Relaxed structures from a DFT study of F at the Σ9 (221)[1-10] symmetric tilt grain boundary in fcc Rh

They can include metastable forms and reference structures, such as a clean host or a free molecule. Learned potentials proposed many of the starting structures, and made any amorphous part.

A periodic cell (FRh151), relaxed in r2SCAN with the first 24 atoms held:
152
Lattice="5.3749 8.0623 0 -5.3749 8.0623 0 0 0 24.6096" pbc="T T T"
Rh 0.672 2.05 0.546
Rh -2.016 10.112 0.546
Rh 0.672 10.112 0.546
Rh 3.359 10.112 0.546
Rh -0.672 4.211 1.101
Rh 2.016 4.21 1.101
Rh -0.672 12.273 1.101
Rh 2.016 12.273 1.101
Rh -2.016 6.545 1.684
Rh 0.672 6.545 1.684
Rh 3.359 6.545 1.684
Rh 0.672 14.607 1.684
Rh -0.672 2.514 22.925
Rh -3.359 10.576 22.925
Rh -0.672 10.576 22.925
Rh 2.016 10.576 22.925
Rh -4.703 8.241 23.508
Rh -2.016 8.241 23.508
Rh 0.672 8.241 23.508
Rh 3.359 8.241 23.508
Rh -3.359 6.081 24.064
Rh -0.672 6.081 24.064
Rh 2.016 6.081 24.064
Rh -0.672 14.143 24.064
Rh -3.361 8.727 2.367
Rh -0.673 8.725 2.367
Rh 2.015 8.727 2.367
Rh 4.702 8.726 2.367
Rh 0.67 2.916 3.012
Rh -2.015 10.978 3.015
Rh 0.67 10.978 3.015
Rh 3.359 10.977 3.012
Rh -3.36 5.161 3.61
Rh -0.672 5.161 3.61
Rh 2.016 5.161 3.61
Rh -0.672 13.224 3.626
Rh -2.018 7.383 4.249
Rh 0.671 7.383 4.249
Rh -4.704 7.383 4.25
Rh 3.357 7.383 4.25
Rh -0.673 1.558 4.908
Rh -3.363 9.621 4.904
Rh -0.673 9.62 4.906
Rh 2.017 9.621 4.903
Rh -2.014 3.819 5.518
Rh 0.672 3.82 5.519
Rh -2.022 11.873 5.53
Rh 0.679 11.873 5.529
Rh -3.363 6.039 6.156
Rh -0.672 6.039 6.155
Rh 2.018 6.038 6.157
Rh -0.672 14.095 6.159
Rh -4.711 8.254 6.8
Rh -2.02 8.258 6.789
Rh 0.674 8.258 6.789
Rh 3.366 8.254 6.8
Rh -0.672 2.45 7.404
Rh -3.361 10.517 7.401
Rh -0.671 10.52 7.405
Rh 2.018 10.518 7.4
Rh -2.014 4.696 8.06
Rh 0.671 4.696 8.061
Rh -2.019 12.754 8.071
Rh 0.676 12.754 8.07
Rh -3.376 6.92 8.706
Rh -0.672 6.918 8.694
Rh 2.031 6.92 8.706
Rh -0.672 14.978 8.747
Rh 0.662 1.101 9.297
Rh -2.016 9.171 9.287
Rh 0.673 9.17 9.287
Rh 3.368 9.163 9.298
Rh -0.673 3.337 9.938
Rh -0.673 11.415 9.937
Rh 2.003 3.345 9.959
Rh 2.026 11.407 9.956
Rh -2.017 5.531 10.623
Rh 0.669 5.532 10.623
Rh 3.344 5.517 10.626
Rh 0.684 13.577 10.626
Rh -3.336 7.879 11.179
Rh -0.672 7.887 11.197
Rh 1.993 7.879 11.181
Rh 0.632 1.925 11.756
F 4.704 7.908 11.849
Rh -2.016 10.039 11.761
Rh 0.669 10.039 11.76
Rh 3.394 9.993 11.755
Rh -3.365 6.04 12.844
Rh -0.675 6.026 12.845
Rh 2.012 6.04 12.844
Rh -0.675 14.136 12.79
Rh -2.026 3.864 13.367
Rh 0.677 3.862 13.364
Rh 0.662 11.95 13.368
Rh -2.011 11.951 13.368
Rh -0.678 1.581 14.044
Rh -3.369 9.602 13.982
Rh -0.676 9.606 13.984
Rh 2.017 9.602 13.982
Rh -4.703 7.417 14.677
Rh -2.017 7.415 14.659
Rh 0.669 7.415 14.66
Rh 3.355 7.416 14.677
Rh -0.673 5.146 15.283
Rh -3.368 5.162 15.304
Rh 2.021 5.162 15.304
Rh -0.674 13.233 15.293
Rh 0.678 2.921 15.916
Rh -2.015 10.98 15.902
Rh 0.668 10.981 15.903
Rh 3.35 10.984 15.917
Rh -3.357 8.751 16.542
Rh -0.673 8.753 16.541
Rh 2.011 8.751 16.543
Rh 4.702 8.751 16.553
Rh -2.014 6.504 17.195
Rh 0.667 6.504 17.195
Rh 3.356 6.507 17.205
Rh 0.672 14.57 17.205
Rh -0.675 4.249 17.816
Rh 2.013 4.249 17.816
Rh -0.674 12.314 17.808
Rh 2.012 12.312 17.816
Rh -2.017 10.091 18.448
Rh 0.669 10.091 18.449
Rh 0.671 2.029 18.455
Rh 3.356 10.092 18.454
Rh -3.359 7.87 19.086
Rh -0.673 7.869 19.082
Rh 2.014 7.87 19.086
Rh 4.702 7.869 19.085
Rh -2.018 5.609 19.698
Rh 0.67 5.608 19.698
Rh 3.358 5.61 19.702
Rh 0.668 13.672 19.702
Rh -0.674 3.367 20.363
Rh 2.015 3.368 20.361
Rh -0.674 11.431 20.359
Rh 2.012 11.43 20.361
Rh 0.671 1.142 20.994
Rh -2.016 9.204 20.993
Rh 0.669 9.204 20.993
Rh 3.357 9.204 20.994
Rh -3.361 6.955 21.594
Rh -0.673 6.955 21.592
Rh 2.014 6.955 21.594
Rh -0.673 15.018 21.597
Rh -2.017 4.703 22.242
Rh 0.671 4.704 22.242
Rh -2.017 12.765 22.243
Rh 0.67 12.765 22.243

A periodic cell (FRh151), relaxed in r2SCAN with the first 24 atoms held:
152
Lattice="5.3749 8.0623 0 -5.3749 8.0623 0 0 0 24.6096" pbc="T T T"
Rh 0.672 2.05 0.546
Rh -2.016 10.112 0.546
Rh 0.672 10.112 0.546
Rh 3.359 10.112 0.546
Rh -0.672 4.211 1.101
Rh 2.016 4.21 1.101
Rh -0.672 12.273 1.101
Rh 2.016 12.273 1.101
Rh -2.016 6.545 1.684
Rh 0.672 6.545 1.684
Rh 3.359 6.545 1.684
Rh 0.672 14.607 1.684
Rh -0.672 2.514 22.925
Rh -3.359 10.576 22.925
Rh -0.672 10.576 22.925
Rh 2.016 10.576 22.925
Rh -4.703 8.241 23.508
Rh -2.016 8.241 23.508
Rh 0.672 8.241 23.508
Rh 3.359 8.241 23.508
Rh -3.359 6.081 24.064
Rh -0.672 6.081 24.064
Rh 2.016 6.081 24.064
Rh -0.672 14.143 24.064
Rh -3.36 8.735 2.367
Rh -0.673 8.735 2.366
Rh 2.015 8.734 2.367
Rh 4.702 8.735 2.367
Rh 0.671 2.928 3.014
Rh -2.016 10.992 3.012
Rh 0.672 10.99 3.014
Rh 3.359 10.991 3.015
Rh -3.358 5.178 3.619
Rh -0.674 5.179 3.619
Rh 2.015 5.176 3.611
Rh -0.672 13.238 3.611
Rh 3.358 7.402 4.247
Rh -4.704 7.401 4.25
Rh -2.017 7.415 4.255
Rh 0.669 7.401 4.25
Rh -0.672 1.582 4.907
Rh -3.36 9.647 4.904
Rh -0.672 9.648 4.904
Rh 2.014 9.644 4.906
Rh -2.015 3.839 5.527
Rh 0.67 3.841 5.524
Rh -2.015 11.903 5.521
Rh 0.675 11.903 5.525
Rh -3.359 6.063 6.164
Rh -0.672 6.061 6.164
Rh 2.011 6.067 6.151
Rh -0.667 14.129 6.15
Rh -4.701 8.289 6.791
Rh -2.016 8.292 6.797
Rh 0.666 8.289 6.79
Rh 3.358 8.287 6.785
Rh -0.672 2.476 7.412
Rh -3.358 10.546 7.409
Rh -0.671 10.546 7.41
Rh 2.017 10.539 7.412
Rh -2.015 12.798 8.037
Rh -2.014 4.734 8.063
Rh 0.677 4.715 8.076
Rh 0.67 12.779 8.074
Rh -3.352 6.966 8.716
Rh -0.678 6.966 8.716
Rh 2.007 6.965 8.687
Rh -0.664 15.027 8.687
Rh 0.689 1.131 9.322
Rh -2.016 9.193 9.318
Rh 0.654 9.194 9.321
Rh 3.36 9.192 9.302
Rh -0.685 3.4 9.943
Rh 1.979 3.422 9.921
Rh -0.633 11.488 9.918
Rh 2.029 11.462 9.944
Rh -2.017 5.604 10.618
Rh 0.665 5.605 10.616
Rh 3.358 5.633 10.559
Rh 0.677 13.669 10.617
Rh 2.016 7.895 11.227
Rh 4.703 7.895 11.226
Rh -3.336 7.987 11.285
Rh -0.695 7.986 11.283
F -2.016 10.942 11.593
Rh 0.626 2.004 11.759
Rh 0.714 10.067 11.759
Rh 3.358 10.072 11.757
Rh -3.366 5.997 12.841
Rh -0.673 5.997 12.84
Rh 2.026 5.966 12.837
Rh -0.69 14.028 12.838
Rh -2.018 3.847 13.421
Rh 0.667 3.829 13.417
Rh 0.672 11.892 13.415
Rh -2.019 11.823 13.471
Rh -3.349 9.524 13.928
Rh -0.691 9.523 13.926
Rh -0.677 1.484 13.982
Rh 2.012 9.546 13.981
Rh -4.712 7.368 14.661
Rh -2.018 7.375 14.654
Rh 0.676 7.369 14.66
Rh 3.357 7.361 14.661
Rh -3.36 5.127 15.318
Rh -0.674 5.127 15.317
Rh 2.022 5.114 15.312
Rh -0.68 13.177 15.312
Rh 0.672 2.863 15.903
Rh -2.017 10.902 15.902
Rh 0.667 10.925 15.902
Rh 3.357 10.935 15.911
Rh -3.367 8.705 16.544
Rh -0.668 8.705 16.545
Rh 2.016 8.711 16.544
Rh 4.7 8.71 16.544
Rh -2.017 6.476 17.201
Rh 0.674 6.472 17.202
Rh 3.358 6.471 17.205
Rh 0.668 14.535 17.203
Rh -0.672 4.214 17.814
Rh 2.015 4.208 17.815
Rh -0.677 12.27 17.815
Rh 2.01 12.276 17.815
Rh 0.67 1.997 18.452
Rh -2.018 10.058 18.453
Rh 0.67 10.059 18.452
Rh 3.357 10.061 18.453
Rh -3.359 7.846 19.086
Rh -0.673 7.845 19.085
Rh 2.017 7.844 19.088
Rh 4.701 7.844 19.089
Rh -2.018 5.584 19.697
Rh 0.671 5.584 19.698
Rh 3.357 5.583 19.701
Rh 0.667 13.646 19.698
Rh -0.675 3.348 20.361
Rh 2.013 3.346 20.361
Rh -0.675 11.408 20.361
Rh 2.013 11.41 20.361
Rh 0.67 1.125 20.997
Rh -2.017 9.187 20.998
Rh 0.671 9.187 20.997
Rh 3.358 9.188 20.996
Rh -3.361 6.942 21.591
Rh -0.674 6.942 21.591
Rh 2.013 6.942 21.593
Rh -0.673 15.004 21.594
Rh -2.017 4.696 22.24
Rh 0.67 4.695 22.242
Rh -2.017 12.757 22.243
Rh 0.67 12.757 22.242

A periodic cell (FRh152), relaxed in r2SCAN with the first 24 atoms held:
153
Lattice="5.3749 8.0623 0 -5.3749 8.0623 0 0 0 24.6096" pbc="T T T"
Rh 0.672 2.05 0.546
Rh -2.016 10.112 0.546
Rh 0.672 10.112 0.546
Rh 3.359 10.112 0.546
Rh -0.672 4.211 1.101
Rh 2.016 4.21 1.101
Rh -0.672 12.273 1.101
Rh 2.016 12.273 1.101
Rh -2.016 6.545 1.684
Rh 0.672 6.545 1.684
Rh 3.359 6.545 1.684
Rh 0.672 14.607 1.684
Rh -0.672 2.514 22.925
Rh -3.359 10.576 22.925
Rh -0.672 10.576 22.925
Rh 2.016 10.576 22.925
Rh -4.703 8.241 23.508
Rh -2.016 8.241 23.508
Rh 0.672 8.241 23.508
Rh 3.359 8.241 23.508
Rh -3.359 6.081 24.064
Rh -0.672 6.081 24.064
Rh 2.016 6.081 24.064
Rh -0.672 14.143 24.064
Rh -3.36 8.729 2.356
Rh -0.672 8.73 2.357
Rh 2.014 8.73 2.356
Rh 4.702 8.73 2.354
Rh 0.671 2.921 3.005
Rh -2.016 10.982 3.004
Rh 0.671 10.982 3.003
Rh 3.358 10.983 3.005
Rh -3.358 5.168 3.595
Rh -0.671 5.168 3.602
Rh 2.015 5.168 3.601
Rh -0.672 13.23 3.588
Rh -4.703 7.391 4.23
Rh -2.015 7.392 4.235
Rh 0.671 7.391 4.238
Rh 3.357 7.391 4.233
Rh -0.673 1.57 4.886
Rh -3.358 9.633 4.887
Rh -0.671 9.633 4.89
Rh 2.014 9.634 4.89
Rh -2.016 3.831 5.503
Rh 0.674 3.83 5.505
Rh -2.01 11.893 5.501
Rh 0.672 11.895 5.499
Rh -3.359 6.048 6.132
Rh 2.017 6.05 6.138
Rh -0.671 6.051 6.14
Rh -0.67 14.108 6.119
Rh -4.703 8.268 6.753
Rh -2.013 8.271 6.763
Rh 0.671 8.271 6.772
Rh 3.356 8.269 6.759
Rh -0.672 2.47 7.375
Rh -3.353 10.534 7.375
Rh -0.668 10.53 7.384
Rh 2.015 10.531 7.383
Rh -2.014 4.71 8.037
Rh 0.673 4.712 8.036
Rh -2.014 12.768 8.034
Rh 0.675 12.766 8.037
Rh -0.676 14.986 8.639
Rh -3.355 6.928 8.656
Rh -0.669 6.932 8.682
Rh 2.01 6.932 8.682
Rh 0.683 1.129 9.236
Rh -2.004 9.185 9.262
Rh 0.672 9.183 9.279
Rh 3.351 9.187 9.255
Rh -0.678 3.375 9.908
Rh 2.025 3.379 9.91
Rh -0.665 11.433 9.923
Rh 2.015 11.432 9.922
Rh -2.016 5.549 10.604
Rh 3.35 5.55 10.59
Rh 0.669 5.56 10.609
Rh 0.671 13.624 10.605
Rh 4.677 7.853 11.018
Rh -3.321 7.867 11.105
Rh -0.667 7.892 11.193
Rh 2.015 7.896 11.201
Rh 0.705 2.099 11.689
Rh 3.384 10.045 11.746
Rh -2.025 10.039 11.752
Rh 0.674 10.051 11.75
Rh -3.343 5.971 12.839
Rh -0.681 6.018 12.848
Rh 2.012 6.015 12.849
Rh -0.718 13.977 12.832
F -5.103 8.142 12.913
Rh -2.02 3.844 13.424
Rh 0.67 3.866 13.419
Rh -2.023 11.89 13.428
Rh 0.672 11.893 13.432
Rh -0.677 9.569 13.984
Rh 2.003 9.566 13.979
Rh -0.742 1.634 14.115
Rh -3.324 9.658 14.065
Rh -2.023 7.394 14.667
Rh 0.667 7.392 14.669
Rh 3.346 7.375 14.703
Rh -4.694 7.299 14.824
Rh -3.353 5.123 15.343
Rh -0.672 5.149 15.327
Rh 2.012 5.146 15.331
Rh -0.683 13.175 15.349
Rh 0.671 10.945 15.939
Rh 3.351 10.966 15.944
Rh 0.675 2.915 15.956
Rh -2.011 10.959 15.953
Rh -3.357 8.734 16.579
Rh -0.672 8.727 16.558
Rh 2.011 8.727 16.558
Rh 4.7 8.732 16.593
Rh -2.013 6.493 17.221
Rh 0.67 6.494 17.218
Rh 3.355 6.488 17.231
Rh 0.672 14.542 17.244
Rh -0.68 4.241 17.842
Rh 2.014 4.24 17.846
Rh -0.672 12.291 17.85
Rh 2.006 12.297 17.852
Rh 0.669 2.018 18.479
Rh -2.017 10.075 18.473
Rh 0.67 10.071 18.47
Rh 3.353 10.079 18.471
Rh -3.36 7.855 19.108
Rh -0.673 7.857 19.1
Rh 2.014 7.857 19.101
Rh 4.703 7.854 19.111
Rh -2.022 5.6 19.717
Rh 0.668 5.599 19.714
Rh 3.359 5.598 19.722
Rh 0.667 13.659 19.748
Rh -0.676 3.36 20.375
Rh 2.014 3.36 20.376
Rh -0.673 11.421 20.381
Rh 2.01 11.421 20.377
Rh 0.67 1.135 21.008
Rh -2.016 9.196 21.005
Rh 0.67 9.196 21.005
Rh 3.357 9.197 21.004
Rh -3.361 6.95 21.608
Rh -0.673 6.95 21.602
Rh 2.013 6.95 21.602
Rh -0.674 15.012 21.608
Rh 0.67 4.701 22.25
Rh -2.018 4.7 22.252
Rh -2.017 12.762 22.256
Rh 0.67 12.755 22.271

A periodic cell (FRh152), relaxed in r2SCAN with the first 24 atoms held:
153
Lattice="5.3749 8.0623 0 -5.3749 8.0623 0 0 0 24.6096" pbc="T T T"
Rh 0.672 2.05 0.546
Rh -2.016 10.112 0.546
Rh 0.672 10.112 0.546
Rh 3.359 10.112 0.546
Rh -0.672 4.211 1.101
Rh 2.016 4.21 1.101
Rh -0.672 12.273 1.101
Rh 2.016 12.273 1.101
Rh -2.016 6.545 1.684
Rh 0.672 6.545 1.684
Rh 3.359 6.545 1.684
Rh 0.672 14.607 1.684
Rh -0.672 2.514 22.925
Rh -3.359 10.576 22.925
Rh -0.672 10.576 22.925
Rh 2.016 10.576 22.925
Rh -4.703 8.241 23.508
Rh -2.016 8.241 23.508
Rh 0.672 8.241 23.508
Rh 3.359 8.241 23.508
Rh -3.359 6.081 24.064
Rh -0.672 6.081 24.064
Rh 2.016 6.081 24.064
Rh -0.672 14.143 24.064
Rh -3.36 8.723 2.339
Rh -0.674 8.729 2.357
Rh 2.014 8.73 2.36
Rh 4.703 8.729 2.354
Rh 0.671 2.92 3
Rh -2.016 10.983 3
Rh 0.671 10.982 3.007
Rh 3.358 10.982 3.006
Rh -3.36 5.164 3.602
Rh -0.674 5.166 3.603
Rh 2.014 5.166 3.6
Rh -0.672 13.228 3.602
Rh -4.704 7.389 4.23
Rh -2.02 7.389 4.234
Rh 0.669 7.391 4.236
Rh 3.358 7.39 4.234
Rh -0.671 1.567 4.886
Rh -3.363 9.628 4.859
Rh -0.677 9.631 4.89
Rh 2.013 9.631 4.894
Rh -2.017 3.824 5.51
Rh 0.672 3.821 5.499
Rh -2.017 11.885 5.501
Rh 0.671 11.886 5.51
Rh -3.361 6.04 6.139
Rh -0.677 6.048 6.136
Rh 2.013 6.051 6.13
Rh -0.673 14.106 6.136
Rh -4.702 8.263 6.758
Rh -2.023 8.269 6.756
Rh 0.665 8.275 6.766
Rh 3.359 8.274 6.762
Rh -0.675 2.458 7.38
Rh -3.358 10.511 7.365
Rh -0.668 10.525 7.389
Rh 2.014 10.526 7.392
Rh -2.018 4.698 8.049
Rh 0.67 4.702 8.014
Rh -2.012 12.767 8.027
Rh 0.673 12.761 8.048
Rh -3.358 6.915 8.671
Rh -0.679 6.935 8.667
Rh 2.021 6.948 8.653
Rh -0.666 14.992 8.655
Rh 0.663 1.083 9.261
Rh -2.009 9.155 9.266
Rh 0.673 9.181 9.283
Rh 3.358 9.178 9.279
Rh 2.027 3.271 9.783
Rh -0.683 3.347 9.906
Rh -0.679 11.428 9.941
Rh 2.011 11.426 9.939
Rh 3.396 5.628 10.541
Rh 0.607 5.667 10.494
Rh -2.025 5.536 10.628
Rh 0.669 13.601 10.622
Rh -3.357 7.861 11.176
Rh -0.674 7.875 11.186
Rh 2.016 7.898 11.189
Rh 4.697 7.858 11.178
F 1.614 4.112 11.696
Rh 0.625 1.884 11.778
Rh -1.999 10.002 11.769
Rh 3.357 10.047 11.761
Rh 0.664 10.05 11.761
Rh -3.36 6.019 12.858
Rh -0.648 6.011 12.863
Rh 2.046 6.128 12.918
Rh -0.685 14.069 12.857
Rh -2.02 3.864 13.407
Rh 0.673 11.923 13.414
Rh -1.98 11.897 13.502
Rh 0.641 3.82 13.592
Rh -0.684 1.516 14.017
Rh -3.363 9.59 14.001
Rh -0.676 9.579 14.003
Rh 2.009 9.589 13.998
Rh -4.699 7.398 14.685
Rh -2.019 7.398 14.685
Rh 0.664 7.404 14.699
Rh 3.366 7.407 14.698
Rh -3.362 5.151 15.33
Rh -0.664 13.215 15.346
Rh -0.682 5.155 15.355
Rh 2.025 5.16 15.373
Rh 0.672 10.962 15.928
Rh 3.352 10.962 15.928
Rh 0.666 2.891 15.972
Rh -2.013 10.957 15.954
Rh -3.358 8.733 16.57
Rh -0.673 8.738 16.569
Rh 2.015 8.742 16.57
Rh 4.702 8.734 16.573
Rh -2.018 6.498 17.227
Rh 0.67 6.501 17.235
Rh 3.363 6.502 17.235
Rh 0.674 14.56 17.226
Rh -0.677 4.235 17.849
Rh -0.671 12.299 17.844
Rh 2.014 12.299 17.835
Rh 2.014 4.234 17.855
Rh 0.673 2.014 18.49
Rh -2.017 10.078 18.476
Rh 0.671 10.081 18.468
Rh 3.359 10.08 18.47
Rh -3.36 7.865 19.111
Rh -0.673 7.863 19.106
Rh 2.017 7.862 19.104
Rh 4.707 7.863 19.109
Rh -2.019 5.601 19.716
Rh 0.669 5.601 19.721
Rh 3.359 5.601 19.72
Rh 0.671 13.664 19.717
Rh -0.675 3.361 20.378
Rh 2.014 3.361 20.38
Rh -0.672 11.424 20.376
Rh 2.013 11.423 20.373
Rh 0.67 1.135 21.019
Rh -2.016 9.199 21.012
Rh 0.671 9.199 21.005
Rh 3.358 9.199 21.006
Rh -3.361 6.95 21.605
Rh -0.674 6.951 21.603
Rh 2.014 6.951 21.602
Rh -0.673 15.012 21.605
Rh -2.018 4.7 22.253
Rh 0.67 4.701 22.255
Rh -2.017 12.762 22.253
Rh 0.671 12.762 22.252

A periodic cell (FRh151), relaxed in r2SCAN with the first 24 atoms held:
152
Lattice="5.3749 8.0623 0 -5.3749 8.0623 0 0 0 24.6096" pbc="T T T"
Rh 0.672 2.05 0.546
Rh -2.016 10.112 0.546
Rh 0.672 10.112 0.546
Rh 3.359 10.112 0.546
Rh -0.672 4.211 1.101
Rh 2.016 4.21 1.101
Rh -0.672 12.273 1.101
Rh 2.016 12.273 1.101
Rh -2.016 6.545 1.684
Rh 0.672 6.545 1.684
Rh 3.359 6.545 1.684
Rh 0.672 14.607 1.684
Rh -0.672 2.514 22.925
Rh -3.359 10.576 22.925
Rh -0.672 10.576 22.925
Rh 2.016 10.576 22.925
Rh -4.703 8.241 23.508
Rh -2.016 8.241 23.508
Rh 0.672 8.241 23.508
Rh 3.359 8.241 23.508
Rh -3.359 6.081 24.064
Rh -0.672 6.081 24.064
Rh 2.016 6.081 24.064
Rh -0.672 14.143 24.064
Rh -3.36 8.731 2.366
Rh -0.673 8.731 2.365
Rh 2.016 8.729 2.365
Rh 4.701 8.729 2.365
Rh 0.671 2.919 3.013
Rh -2.016 10.981 3.027
Rh 0.671 10.982 3.012
Rh 3.359 10.984 3.011
Rh -3.361 5.167 3.608
Rh -0.671 5.167 3.608
Rh 2.016 5.167 3.608
Rh -0.672 13.229 3.608
Rh -4.706 7.39 4.245
Rh -2.017 7.388 4.246
Rh 0.672 7.39 4.245
Rh 3.358 7.39 4.252
Rh -0.675 1.57 4.903
Rh -3.365 9.627 4.909
Rh -0.667 9.626 4.908
Rh 2.017 9.633 4.903
Rh -2.015 3.83 5.517
Rh 0.672 3.83 5.521
Rh -2.014 11.89 5.516
Rh 0.673 11.893 5.52
Rh -0.67 6.05 6.152
Rh -3.361 6.051 6.153
Rh 2.018 6.052 6.158
Rh -0.674 14.114 6.158
Rh -4.706 8.277 6.785
Rh -2.017 8.271 6.783
Rh 0.672 8.277 6.784
Rh 3.358 8.269 6.79
Rh -0.673 2.471 7.401
Rh -3.358 10.533 7.404
Rh -0.673 10.534 7.405
Rh 2.017 10.534 7.4
Rh -2.016 12.774 8.044
Rh -2.016 4.71 8.054
Rh 0.683 4.719 8.068
Rh 0.66 12.782 8.067
Rh -3.365 6.939 8.685
Rh -0.667 6.938 8.684
Rh 2.024 6.922 8.718
Rh -0.683 14.985 8.718
Rh 0.68 1.142 9.3
Rh -2.017 9.166 9.285
Rh 0.663 9.201 9.299
Rh 3.358 9.155 9.289
Rh -0.681 3.361 9.939
Rh 2.008 3.36 9.948
Rh -0.664 11.42 9.944
Rh 2.022 11.423 9.939
Rh -2.017 5.546 10.621
Rh 0.627 5.564 10.599
Rh 0.713 13.628 10.596
F -2.021 12.889 11.084
Rh -3.364 7.877 11.196
Rh -0.669 7.876 11.194
Rh 2.019 7.871 11.188
Rh 4.696 7.869 11.186
Rh 0.655 1.965 11.772
Rh -2.017 10.012 11.77
Rh 0.683 10.028 11.773
Rh 3.357 10.03 11.765
Rh 2.008 6.045 12.826
Rh -0.672 14.108 12.825
Rh -3.362 6.016 12.85
Rh -0.679 6.017 12.852
Rh -2.019 3.855 13.399
Rh 0.678 3.868 13.383
Rh 0.66 11.931 13.384
Rh -2.018 11.892 13.46
Rh -0.678 1.528 13.995
Rh -3.366 9.577 13.991
Rh -0.675 9.578 13.991
Rh 2.013 9.589 13.995
Rh -4.717 7.386 14.654
Rh -2.019 7.392 14.672
Rh 0.68 7.386 14.653
Rh 3.356 7.397 14.657
Rh -3.363 5.141 15.314
Rh -0.672 5.14 15.314
Rh 2.015 5.149 15.317
Rh -0.675 13.211 15.318
Rh 0.669 2.899 15.913
Rh -2.018 10.96 15.916
Rh 0.669 10.961 15.913
Rh 3.357 10.961 15.915
Rh -3.365 8.727 16.539
Rh -0.67 8.727 16.539
Rh 2.014 8.735 16.547
Rh 4.702 8.736 16.547
Rh -2.017 6.492 17.207
Rh 0.67 6.495 17.207
Rh 3.358 6.498 17.207
Rh 0.67 14.558 17.208
Rh -0.675 4.235 17.821
Rh 2.012 4.236 17.822
Rh -0.676 12.298 17.822
Rh 2.011 12.296 17.821
Rh 0.67 2.014 18.452
Rh -2.018 10.079 18.454
Rh 0.669 10.076 18.452
Rh 3.357 10.078 18.455
Rh -3.358 7.861 19.089
Rh -0.674 7.861 19.088
Rh 2.014 7.86 19.09
Rh 4.703 7.86 19.09
Rh -2.018 5.599 19.703
Rh 0.669 5.6 19.703
Rh 3.357 5.601 19.705
Rh 0.669 13.662 19.704
Rh -0.675 3.359 20.363
Rh 2.013 3.36 20.361
Rh -0.674 11.422 20.362
Rh 2.013 11.422 20.363
Rh 0.671 1.136 20.996
Rh -2.017 9.196 21
Rh 0.669 9.198 20.996
Rh 3.358 9.197 20.997
Rh -3.361 6.95 21.596
Rh -0.674 6.951 21.596
Rh 2.013 6.951 21.596
Rh -0.673 15.013 21.596
Rh -2.017 4.7 22.243
Rh 0.671 4.7 22.242
Rh -2.017 12.763 22.243
Rh 0.67 12.762 22.242
